Relaxed crystal structures

BaGdO2 (R-3m), relaxed in BEEF-vdW:
{"group": "R-3m", "cell": {"a": 3.627, "c": 18.943}, "sites": [["Ba", "3a", 0, 0, 0], ["Gd", "3b", 0, 0, 0.5], ["O", "6c", 0, 0, 0.2306]]}
